Relaxed structures: P-6m2 TaN(10-10) on P6422 TaSi2(0001)

12 cells of TaN(10-10) on 5 of TaSi2(0001), with [1-213] along [1-100]; the film is strained by +0.7% and −3.5% in the plane and +0.8% along its normal. The learned potential PET-MAD placed the film on the substrate, for up to three pairs of terminations. DFT then relaxed up to 6 Å on each side of the interface, with the rest of the substrate held and the rest of the film rigid, and the same atoms of each slab alone.

The interface (60 N, 60 Si and 90 Ta atoms), relaxed in r2SCAN+rVV10:
210
Lattice="0 8.2571 0 -11.918 -4.1285 0 0 0 38.4" pbc="T T F"
Si -8.379 -0.725 7.282
Si -3.612 -0.725 7.282
Si -10.694 0.728 7.281
Si -5.927 0.728 7.281
Si -1.16 0.728 7.281
Si -10.762 3.403 7.282
Si -5.995 3.403 7.282
Si -1.228 3.403 7.282
Si -8.311 4.857 7.281
Si -3.544 4.857 7.281
Ta -10.725 -2.064 7.389
Ta -5.958 -2.064 7.389
Ta -8.341 2.064 7.389
Ta -3.574 2.064 7.389
Ta -1.191 6.193 7.389
Si -9.531 -1.311 9.485
Si -4.764 -1.311 9.485
Ta -7.152 0 9.482
Ta -2.385 0 9.482
Si -9.536 1.307 9.485
Si -4.768 1.307 9.485
Si -0.001 1.307 9.485
Si -11.915 2.818 9.485
Si -7.148 2.818 9.485
Si -2.38 2.818 9.485
Ta -9.536 4.128 9.482
Ta -4.768 4.128 9.482
Ta -0.001 4.128 9.482
Si -7.152 5.436 9.485
Si -2.385 5.436 9.485
Ta -8.343 -2.064 11.649
Ta -10.726 2.064 11.649
Ta -5.959 2.064 11.649
Ta -1.192 2.064 11.649
Ta -3.576 6.193 11.649
Si -10.778 -3.463 11.652
Si -10.675 -0.662 11.651
Si -5.908 -0.662 11.651
Si -8.395 0.665 11.652
Si -3.627 0.665 11.652
Si -8.292 3.466 11.651
Si -3.525 3.466 11.651
Si -6.011 4.794 11.652
Si -1.244 4.794 11.652
Si -1.141 7.595 11.651
Ta -10.726 -2.063 13.843
Ta -5.952 -2.058 13.839
Si -10.652 0.655 13.838
Ta -8.351 2.063 13.841
Ta -3.583 2.06 13.84
Si -10.8 3.475 13.838
Si -6.019 3.487 13.802
Si -1.254 3.474 13.819
Si -8.28 4.785 13.819
Si -3.514 4.771 13.802
Ta -1.183 6.197 13.841
Si -8.38 -0.646 13.86
Si -3.624 -0.648 13.869
Si -5.91 0.649 13.868
Si -1.154 0.647 13.861
Si -9.519 -1.295 16.029
Ta -11.913 -0.018 15.988
Si -9.567 1.326 16.048
Si -0.014 1.295 16.03
Si -11.884 2.803 16.048
Si -7.126 2.834 15.965
Si -2.325 2.758 15.992
Ta -9.538 4.147 15.988
Ta -4.767 4.129 15.964
Si -2.408 5.424 15.965
Si -7.208 5.5 15.993
Si -4.771 -1.29 16.061
Ta -2.372 -0.056 16.119
Ta -7.162 0.057 16.119
Si -4.764 1.291 16.06
Si -3.498 3.309 18.016
Si -8.277 3.372 18.045
Si -6.035 4.947 18.017
Si -1.254 4.888 18.044
Si -10.809 -3.383 18.229
Si -10.643 -0.744 18.221
Ta -5.947 2.251 18.169
Ta -3.587 6.008 18.169
Ta -8.461 -2.169 18.308
Ta -10.723 2.065 18.319
Ta -1.071 2.174 18.306
Si -5.86 -0.735 18.448
Si -3.681 0.726 18.448
Si -8.335 0.767 18.388
Si -1.197 7.491 18.389
N -11.749 -3.04 20.166
N -9.691 -1.09 20.169
N -5.771 -0.999 20.246
N -7.767 0.971 20.154
N -3.754 0.998 20.245
N -11.658 1.091 20.195
N -9.785 3.037 20.196
N -5.772 3.034 20.239
N -1.745 3.043 20.245
N -7.779 5.213 20.245
N -3.753 5.222 20.239
N -1.758 7.286 20.155
Ta -9.745 -3.102 20.933
Ta -11.697 -1.027 20.932
Ta -7.753 3.092 20.895
Ta -3.768 3.11 20.892
Ta -5.756 5.146 20.893
Ta -1.771 5.164 20.895
Ta -7.748 -1.046 20.988
Ta -3.767 -1.033 20.967
Ta -9.727 1.031 20.968
Ta -5.757 1.032 20.967
Ta -1.776 1.045 20.987
Ta -11.715 3.097 20.969
N -8.733 2.064 22.636
N -4.761 2.066 22.644
N -6.75 4.127 22.621
N -2.773 4.129 22.621
N -4.763 6.19 22.644
N -0.791 6.191 22.637
N -8.737 -2.073 22.67
N -10.717 0.001 22.652
N -6.747 0.005 22.667
N -2.777 -0.006 22.667
N -0.787 2.071 22.669
N -10.725 4.126 22.652
Ta -10.721 -2.065 23.51
Ta -6.746 -2.071 23.511
Ta -8.731 -0.003 23.519
Ta -4.762 0 23.52
Ta -0.793 0.002 23.519
Ta -10.721 2.064 23.517
Ta -6.749 2.07 23.504
Ta -2.778 2.07 23.51
Ta -8.735 4.126 23.501
Ta -4.762 4.128 23.491
Ta -0.789 4.13 23.5
Ta -2.775 6.186 23.504
N -11.715 -3.096 25.209
N -9.728 -1.032 25.209
N -5.756 -1.032 25.209
N -11.715 1.032 25.209
N -7.742 1.032 25.209
N -3.769 1.032 25.209
N -9.728 3.097 25.209
N -5.756 3.097 25.209
N -1.783 3.097 25.209
N -7.742 5.161 25.209
N -3.769 5.161 25.209
N -1.783 7.225 25.209
Ta -9.726 -3.098 26.069
Ta -11.713 -1.034 26.069
Ta -7.74 -1.034 26.069
Ta -3.767 -1.034 26.069
Ta -9.726 1.031 26.069
Ta -5.753 1.03 26.069
Ta -1.781 1.03 26.069
Ta -11.713 3.095 26.069
Ta -7.74 3.095 26.069
Ta -3.767 3.095 26.069
Ta -5.753 5.159 26.069
Ta -1.781 5.159 26.069
N -8.733 -2.067 27.759
N -10.72 -0.003 27.759
N -6.747 -0.003 27.759
N -2.774 -0.003 27.759
N -8.733 2.062 27.759
N -4.761 2.062 27.759
N -0.788 2.062 27.759
N -10.72 4.126 27.759
N -6.747 4.126 27.759
N -2.774 4.126 27.759
N -4.761 6.19 27.759
N -0.788 6.19 27.759
Ta -10.72 -2.066 28.619
Ta -6.748 -2.066 28.619
Ta -8.734 -0.002 28.619
Ta -4.761 -0.002 28.619
Ta -0.789 -0.002 28.619
Ta -10.72 2.062 28.619
Ta -6.748 2.062 28.619
Ta -2.775 2.062 28.619
Ta -8.734 4.126 28.619
Ta -4.761 4.127 28.619
Ta -0.789 4.127 28.619
Ta -2.775 6.191 28.619
N -11.716 -3.095 30.302
N -9.73 -1.031 30.302
N -5.757 -1.031 30.302
N -11.716 1.034 30.302
N -7.744 1.034 30.302
N -3.771 1.033 30.302
N -9.73 3.098 30.302
N -5.757 3.098 30.302
N -1.785 3.098 30.302
N -7.744 5.162 30.302
N -3.771 5.162 30.302
N -1.785 7.226 30.302
Ta -9.731 -3.094 31.174
Ta -11.717 -1.029 31.174
Ta -7.744 -1.029 31.174
Ta -3.772 -1.029 31.174
Ta -9.731 1.035 31.174
Ta -5.758 1.035 31.174
Ta -1.785 1.035 31.174
Ta -11.717 3.099 31.174
Ta -7.744 3.099 31.174
Ta -3.772 3.099 31.174
Ta -5.758 5.163 31.174
Ta -1.785 5.163 31.174

The strained slab of P-6m2 TaN(10-10) alone (60 N and 60 Ta atoms), relaxed in r2SCAN+rVV10:
120
Lattice="0 8.2571 0 -11.918 -4.1285 0 0 0 24" pbc="T T F"
N -11.713 -3.098 6.548
N -9.726 -1.033 6.548
N -5.754 -1.033 6.548
N -11.713 1.031 6.548
N -7.74 1.031 6.548
N -3.768 1.031 6.548
N -9.726 3.095 6.548
N -5.754 3.095 6.548
N -1.781 3.095 6.548
N -7.74 5.159 6.548
N -3.768 5.159 6.548
N -1.781 7.224 6.548
Ta -9.726 -3.097 7.167
Ta -11.713 -1.033 7.167
Ta -7.74 -1.033 7.167
Ta -3.767 -1.033 7.167
Ta -9.726 1.031 7.167
Ta -5.754 1.031 7.167
Ta -1.781 1.031 7.167
Ta -11.713 3.095 7.167
Ta -7.74 3.095 7.167
Ta -3.767 3.095 7.167
Ta -5.754 5.16 7.167
Ta -1.781 5.16 7.167
N -8.734 -2.066 8.928
N -10.72 -0.001 8.928
N -6.748 -0.001 8.928
N -2.775 -0.001 8.928
N -8.734 2.063 8.928
N -4.761 2.063 8.928
N -0.789 2.063 8.928
N -10.72 4.127 8.928
N -6.748 4.127 8.928
N -2.775 4.127 8.928
N -4.761 6.191 8.928
N -0.789 6.191 8.928
Ta -10.72 -2.066 9.779
Ta -6.747 -2.066 9.779
Ta -8.734 -0.001 9.779
Ta -4.761 -0.001 9.779
Ta -0.788 -0.002 9.779
Ta -10.72 2.063 9.779
Ta -6.747 2.063 9.779
Ta -2.775 2.063 9.779
Ta -8.734 4.127 9.779
Ta -4.761 4.127 9.779
Ta -0.788 4.127 9.779
Ta -2.775 6.191 9.779
N -11.714 -3.097 11.487
N -9.728 -1.032 11.487
N -5.755 -1.032 11.487
N -11.714 1.032 11.487
N -7.742 1.032 11.487
N -3.769 1.032 11.487
N -9.728 3.096 11.487
N -5.755 3.096 11.487
N -1.783 3.096 11.487
N -7.742 5.16 11.487
N -3.769 5.16 11.487
N -1.783 7.225 11.487
Ta -9.726 -3.099 12.347
Ta -11.712 -1.034 12.347
Ta -7.739 -1.034 12.347
Ta -3.767 -1.034 12.347
Ta -9.726 1.03 12.347
Ta -5.753 1.03 12.347
Ta -1.78 1.03 12.347
Ta -11.712 3.094 12.347
Ta -7.739 3.094 12.347
Ta -3.767 3.094 12.347
Ta -5.753 5.159 12.347
Ta -1.78 5.159 12.347
N -8.733 -2.067 14.036
N -10.719 -0.003 14.036
N -6.747 -0.003 14.036
N -2.774 -0.003 14.036
N -8.733 2.061 14.036
N -4.76 2.061 14.036
N -0.788 2.061 14.036
N -10.719 4.125 14.036
N -6.747 4.125 14.036
N -2.774 4.125 14.036
N -4.76 6.19 14.036
N -0.788 6.19 14.036
Ta -10.72 -2.067 14.896
Ta -6.747 -2.067 14.896
Ta -8.734 -0.002 14.896
Ta -4.761 -0.002 14.896
Ta -0.788 -0.002 14.896
Ta -10.72 2.062 14.896
Ta -6.747 2.062 14.896
Ta -2.775 2.062 14.896
Ta -8.734 4.126 14.896
Ta -4.761 4.126 14.896
Ta -0.788 4.126 14.896
Ta -2.775 6.19 14.896
N -11.716 -3.095 16.579
N -9.73 -1.031 16.579
N -5.757 -1.031 16.579
N -11.716 1.033 16.579
N -7.743 1.033 16.579
N -3.771 1.033 16.579
N -9.73 3.097 16.579
N -5.757 3.097 16.579
N -1.784 3.097 16.579
N -7.743 5.162 16.579
N -3.771 5.162 16.579
N -1.784 7.226 16.579
Ta -9.73 -3.094 17.452
Ta -11.717 -1.03 17.452
Ta -7.744 -1.03 17.452
Ta -3.772 -1.03 17.452
Ta -9.73 1.035 17.452
Ta -5.758 1.035 17.452
Ta -1.785 1.034 17.452
Ta -11.717 3.099 17.452
Ta -7.744 3.099 17.452
Ta -3.772 3.099 17.452
Ta -5.758 5.163 17.452
Ta -1.785 5.163 17.452
